Relaxed structures: Pbcn W2C(010) on P-3m1 CaMg2Sb2(0001)

3 cells of W2C(010) on 4 of CaMg2Sb2(0001), with [100] along [11-20]; the film is strained by +3.4% and −1.1% in the plane and −0.8% along its normal. The learned potential PET-MAD placed the film on the substrate, for up to three pairs of terminations. DFT then relaxed up to 6 Å on each side of the interface, with the rest of the substrate held and the rest of the film rigid, and the same atoms of each slab alone.

The interface (24 C, 12 Ca, 24 Mg, 24 Sb and 48 W atoms), relaxed in r2SCAN+rVV10:
132
Lattice="4.6518 0 0 0 16.1143 0 0 0 46.08" pbc="T T F"
Mg 2.323 1.347 6.697
Mg 4.649 5.376 6.697
Mg 2.323 9.405 6.697
Mg 4.649 13.433 6.697
Sb 4.651 2.689 7.292
Sb 2.325 6.717 7.292
Sb 4.651 10.746 7.292
Sb 2.325 14.774 7.292
Ca 0.004 0.002 9.248
Ca 2.33 4.031 9.248
Ca 0.004 8.059 9.248
Ca 2.33 12.088 9.248
Sb 2.326 1.343 11.075
Sb 0 5.371 11.075
Sb 2.326 9.4 11.075
Sb 0 13.429 11.075
Mg 0 2.686 12.002
Mg 2.326 6.714 12.002
Mg 0 10.743 12.002
Mg 2.326 14.771 12.002
Mg 2.326 1.343 13.98
Mg 0 5.371 13.98
Mg 2.326 9.4 13.98
Mg 0 13.429 13.98
Sb 0 2.686 14.908
Sb 2.326 6.714 14.908
Sb 0 10.743 14.908
Sb 2.326 14.771 14.908
Ca 0 0 16.761
Ca 2.326 4.029 16.761
Ca 0 8.057 16.761
Ca 2.326 12.086 16.761
Sb 2.326 1.343 18.613
Sb 0 5.371 18.613
Sb 2.326 9.4 18.613
Sb 0 13.429 18.613
Mg 0 2.686 19.54
Mg 2.326 6.714 19.54
Mg 0 10.743 19.54
Mg 2.326 14.771 19.54
Mg 2.326 1.343 21.518
Mg 0 5.371 21.518
Mg 2.326 9.4 21.518
Mg 0 13.429 21.518
Sb 2.295 6.692 22.355
Sb 0.038 10.787 22.433
Sb 4.622 2.682 22.457
Sb 2.373 14.767 22.561
Ca 4.539 8.09 24.012
Ca 0.154 0.088 24.297
Ca 2.212 4.061 24.274
Ca 2.596 11.945 24.566
Sb 4.537 5.625 25.81
Sb 2.088 9.14 25.915
Sb 1.826 1.597 26.536
Sb 0.497 13.188 26.588
Mg 2.857 15.019 26.684
Mg 2.181 6.32 27.12
Mg 4.243 3.347 27.215
Mg 4.415 8.909 27.296
C 3.158 4.672 28.701
C 3.283 10.165 28.729
C 3.217 15.393 28.768
W 4.419 6.305 28.93
W 4.428 0.926 28.956
W 2.004 3.019 29.017
W 2.083 8.499 28.959
W 4.472 11.774 28.989
W 1.961 13.765 29.047
C 3.253 1.984 30.246
W 4.478 3.789 30.232
W 1.985 5.629 30.223
C 3.256 7.386 30.235
W 2.006 10.993 30.24
W 1.984 0.223 30.272
W 4.514 9.152 30.251
C 3.249 12.754 30.271
W 4.452 14.536 30.293
C 0.92 4.693 31.797
W 4.341 6.482 31.845
C 0.922 10.068 31.81
C 0.914 15.444 31.834
W 4.337 1.121 31.862
W 2.144 2.89 31.859
W 2.154 8.275 31.859
W 4.345 11.866 31.871
W 2.153 13.65 31.89
W 2.115 0.235 33.308
C 0.909 2.016 33.3
W 4.376 3.802 33.297
W 2.114 5.592 33.291
C 0.92 7.377 33.291
W 4.374 9.163 33.3
W 2.113 10.96 33.303
C 0.921 12.748 33.308
W 4.375 14.536 33.312
C 3.244 4.695 34.848
C 3.244 10.066 34.848
C 3.244 15.438 34.848
W 4.448 1.098 34.859
W 2.042 2.918 34.857
W 4.448 6.469 34.859
W 2.042 8.289 34.857
W 4.448 11.841 34.859
W 2.042 13.661 34.857
W 2.034 0.213 36.3
C 3.244 2.006 36.321
W 4.451 3.802 36.301
W 2.034 5.584 36.3
C 3.244 7.378 36.321
W 4.451 9.173 36.301
W 2.034 10.956 36.3
C 3.244 12.749 36.321
W 4.451 14.545 36.301
W 4.298 1.075 37.909
W 2.186 2.937 37.906
C 0.916 4.692 37.877
W 4.298 6.446 37.909
W 2.186 8.309 37.906
C 0.916 10.063 37.877
W 4.298 11.817 37.909
W 2.186 13.68 37.906
C 0.916 15.434 37.877
W 2.128 0.399 39.105
W 4.353 3.612 39.104
W 2.128 5.771 39.105
W 4.353 8.984 39.104
W 2.128 11.142 39.105
W 4.353 14.355 39.104
C 0.921 2.01 39.423
C 0.921 7.381 39.423
C 0.921 12.753 39.423

The strained slab of Pbcn W2C(010) alone (24 C and 48 W atoms), relaxed in r2SCAN+rVV10:
72
Lattice="4.6518 0 0 0 16.1143 0 0 0 24" pbc="T T F"
C 3.245 4.713 6.657
C 3.245 10.085 6.657
C 3.245 15.456 6.657
W 4.482 0.95 6.971
W 2.009 3.106 6.971
W 4.482 6.321 6.971
W 2.009 8.477 6.971
W 4.482 11.693 6.971
W 2.009 13.849 6.971
W 1.99 0.261 8.155
C 3.245 2.028 8.152
W 4.501 3.794 8.155
W 1.99 5.633 8.155
C 3.245 7.399 8.152
W 4.501 9.166 8.155
W 1.99 11.004 8.155
C 3.245 12.771 8.152
W 4.501 14.537 8.155
C 0.919 4.714 9.729
C 0.919 10.085 9.729
C 0.919 15.457 9.729
W 4.336 1.166 9.772
W 2.155 2.89 9.772
W 4.336 6.537 9.772
W 2.155 8.261 9.772
W 4.336 11.909 9.772
W 2.155 13.633 9.772
W 2.111 0.237 11.222
C 0.919 2.028 11.224
W 4.38 3.819 11.222
W 2.111 5.608 11.222
C 0.919 7.399 11.224
W 4.38 9.19 11.222
W 2.111 10.98 11.222
C 0.919 12.771 11.224
W 4.38 14.562 11.222
W 4.45 1.118 12.776
W 2.043 2.938 12.774
C 3.245 4.715 12.765
W 4.45 6.489 12.776
W 2.043 8.309 12.774
C 3.245 10.086 12.765
W 4.45 11.861 12.776
W 2.043 13.681 12.774
C 3.245 15.457 12.765
W 2.035 0.233 14.217
C 3.246 2.026 14.238
W 4.452 3.822 14.218
W 2.035 5.604 14.217
C 3.246 7.398 14.238
W 4.452 9.193 14.218
W 2.035 10.975 14.217
C 3.246 12.769 14.238
W 4.452 14.565 14.218
W 4.3 1.095 15.826
W 2.187 2.957 15.823
C 0.918 4.712 15.794
W 4.3 6.466 15.826
W 2.187 8.329 15.823
C 0.918 10.083 15.794
W 4.3 11.837 15.826
W 2.187 13.7 15.823
C 0.918 15.454 15.794
W 2.13 0.419 17.022
W 4.354 3.632 17.021
W 2.13 5.791 17.022
W 4.354 9.004 17.021
W 2.13 11.162 17.022
W 4.354 14.375 17.021
C 0.922 2.03 17.34
C 0.922 7.401 17.34
C 0.922 12.773 17.34

The interface (24 C, 12 Ca, 24 Mg, 24 Sb and 48 W atoms), relaxed in r2SCAN+rVV10:
132
Lattice="4.6518 0 0 0 16.1143 0 0 0 46.08" pbc="T T F"
Mg 2.323 1.347 6.7
Mg 4.649 5.376 6.7
Mg 2.323 9.405 6.7
Mg 4.649 13.433 6.7
Sb 4.651 2.689 7.294
Sb 2.325 6.717 7.294
Sb 4.651 10.746 7.294
Sb 2.325 14.774 7.294
Ca 0.004 0.002 9.251
Ca 2.33 4.031 9.251
Ca 0.004 8.059 9.251
Ca 2.33 12.088 9.251
Sb 2.326 1.343 11.077
Sb 0 5.371 11.077
Sb 2.326 9.4 11.077
Sb 0 13.429 11.077
Mg 0 2.686 12.005
Mg 2.326 6.714 12.005
Mg 0 10.743 12.005
Mg 2.326 14.771 12.005
Mg 2.326 1.343 13.983
Mg 0 5.371 13.983
Mg 2.326 9.4 13.983
Mg 0 13.429 13.983
Sb 0 2.686 14.91
Sb 2.326 6.714 14.91
Sb 0 10.743 14.91
Sb 2.326 14.771 14.91
Ca 0 0 16.763
Ca 2.326 4.029 16.763
Ca 0 8.057 16.763
Ca 2.326 12.086 16.763
Sb 2.326 1.343 18.615
Sb 0 5.371 18.615
Sb 2.326 9.4 18.615
Sb 0 13.429 18.615
Mg 0 2.686 19.543
Mg 2.326 6.714 19.543
Mg 0 10.743 19.543
Mg 2.326 14.771 19.543
Mg 2.326 1.343 21.521
Mg 0 5.371 21.521
Mg 2.326 9.4 21.521
Mg 0 13.429 21.521
Sb 4.644 10.731 22.36
Sb 2.366 14.814 22.425
Sb 0.023 2.683 22.543
Sb 2.285 6.686 22.483
Ca 2.357 12.165 24.024
Ca 4.465 8.056 24.275
Ca 0.191 15.991 24.401
Ca 2.42 4.035 24.464
Sb 1.916 9.796 25.742
Sb 0.046 12.977 26.101
Sb 2.767 1.054 26.34
Sb 4.608 5.497 26.581
Mg 2.414 14.311 26.636
Mg 1.724 7.603 27.221
Mg 4.196 9.942 27.243
Mg 1.013 2.862 27.436
C 2.825 3.482 28.717
C 2.912 8.8 28.733
W 1.826 5.272 28.846
W 1.889 10.625 28.81
W 3.826 12.425 28.813
C 2.762 14.218 28.753
W 3.873 7.01 28.912
W 1.76 16.002 28.894
W 3.724 1.665 28.982
C 0.516 11.518 30.193
C 0.452 0.761 30.296
W 1.628 2.523 30.344
C 0.521 6.085 30.276
W 1.66 7.922 30.281
W 3.965 9.755 30.332
W 1.683 13.268 30.333
W 3.929 15.126 30.333
W 3.936 4.327 30.351
W 3.943 1.663 31.843
C 0.487 3.45 31.838
W 1.692 5.207 31.791
W 3.967 7.026 31.798
C 0.5 8.821 31.799
W 1.685 10.599 31.773
W 3.956 12.405 31.776
C 0.477 14.184 31.8
W 1.663 15.97 31.807
W 1.62 2.529 33.341
W 3.995 4.372 33.33
C 2.81 6.135 33.342
W 1.634 7.904 33.312
W 3.998 9.734 33.315
C 2.816 11.504 33.335
W 1.63 13.266 33.318
W 3.998 15.105 33.325
C 2.802 0.753 33.359
W 4.009 1.673 34.825
C 2.814 3.446 34.811
W 1.617 5.217 34.824
W 4.009 7.044 34.825
C 2.814 8.817 34.811
W 1.617 10.588 34.824
W 4.009 12.416 34.825
C 2.814 14.188 34.811
W 1.617 15.96 34.824
C 0.487 0.761 36.331
W 1.678 2.534 36.333
W 3.948 4.358 36.332
C 0.487 6.133 36.331
W 1.678 7.905 36.333
W 3.948 9.73 36.332
C 0.487 11.504 36.331
W 1.678 13.277 36.333
W 3.948 15.101 36.332
W 3.977 1.683 37.844
W 1.648 5.202 37.84
W 3.977 7.054 37.844
W 1.648 10.574 37.84
W 3.977 12.426 37.844
W 1.648 15.945 37.84
C 0.486 3.444 37.853
C 0.486 8.815 37.853
C 0.486 14.187 37.853
W 1.855 2.499 39.171
W 3.767 4.385 39.171
W 1.855 7.87 39.171
W 3.767 9.756 39.171
W 1.855 13.242 39.171
W 3.767 15.128 39.171
C 2.813 0.758 39.444
C 2.813 6.129 39.444
C 2.813 11.501 39.444

The strained slab of Pbcn W2C(010) alone (24 C and 48 W atoms), relaxed in r2SCAN+rVV10:
72
Lattice="4.6518 0 0 0 16.1143 0 0 0 24" pbc="T T F"
C 2.828 3.454 6.599
C 2.828 8.825 6.599
C 2.828 14.197 6.599
W 3.742 1.675 6.847
W 1.916 5.233 6.848
W 3.742 7.047 6.847
W 1.916 10.604 6.848
W 3.742 12.418 6.847
W 1.916 15.976 6.848
C 0.503 0.769 8.163
C 0.503 6.141 8.163
C 0.503 11.512 8.163
W 1.712 2.5 8.265
W 3.946 4.409 8.264
W 1.712 7.872 8.265
W 3.946 9.78 8.264
W 1.712 13.243 8.265
W 3.946 15.152 8.264
W 3.968 1.685 9.721
C 0.502 3.455 9.716
W 1.689 5.224 9.721
W 3.968 7.057 9.721
C 0.502 8.826 9.716
W 1.689 10.595 9.721
W 3.968 12.428 9.721
C 0.502 14.198 9.716
W 1.689 15.967 9.721
W 1.641 2.541 11.25
W 4.016 4.369 11.25
W 1.641 7.912 11.25
W 4.016 9.74 11.25
W 1.641 13.284 11.25
W 4.016 15.112 11.25
C 2.829 0.769 11.266
C 2.829 6.14 11.266
C 2.829 11.512 11.266
W 4.024 1.682 12.745
C 2.829 3.455 12.731
W 1.633 5.226 12.744
W 4.024 7.054 12.745
C 2.829 8.826 12.731
W 1.633 10.598 12.744
W 4.024 12.425 12.745
C 2.829 14.198 12.731
W 1.633 15.969 12.744
C 0.502 0.771 14.252
W 1.694 2.543 14.253
W 3.963 4.368 14.252
C 0.502 6.142 14.252
W 1.694 7.915 14.253
W 3.963 9.739 14.252
C 0.502 11.514 14.252
W 1.694 13.286 14.253
W 3.963 15.111 14.252
W 3.992 1.692 15.764
C 0.501 3.453 15.773
W 1.663 5.212 15.761
W 3.992 7.064 15.764
C 0.501 8.825 15.773
W 1.663 10.583 15.761
W 3.992 12.435 15.764
C 0.501 14.196 15.773
W 1.663 15.955 15.761
W 1.87 2.508 17.091
W 3.783 4.394 17.091
W 1.87 7.88 17.091
W 3.783 9.766 17.091
W 1.87 13.251 17.091
W 3.783 15.137 17.091
C 2.828 0.767 17.364
C 2.828 6.139 17.364
C 2.828 11.51 17.364
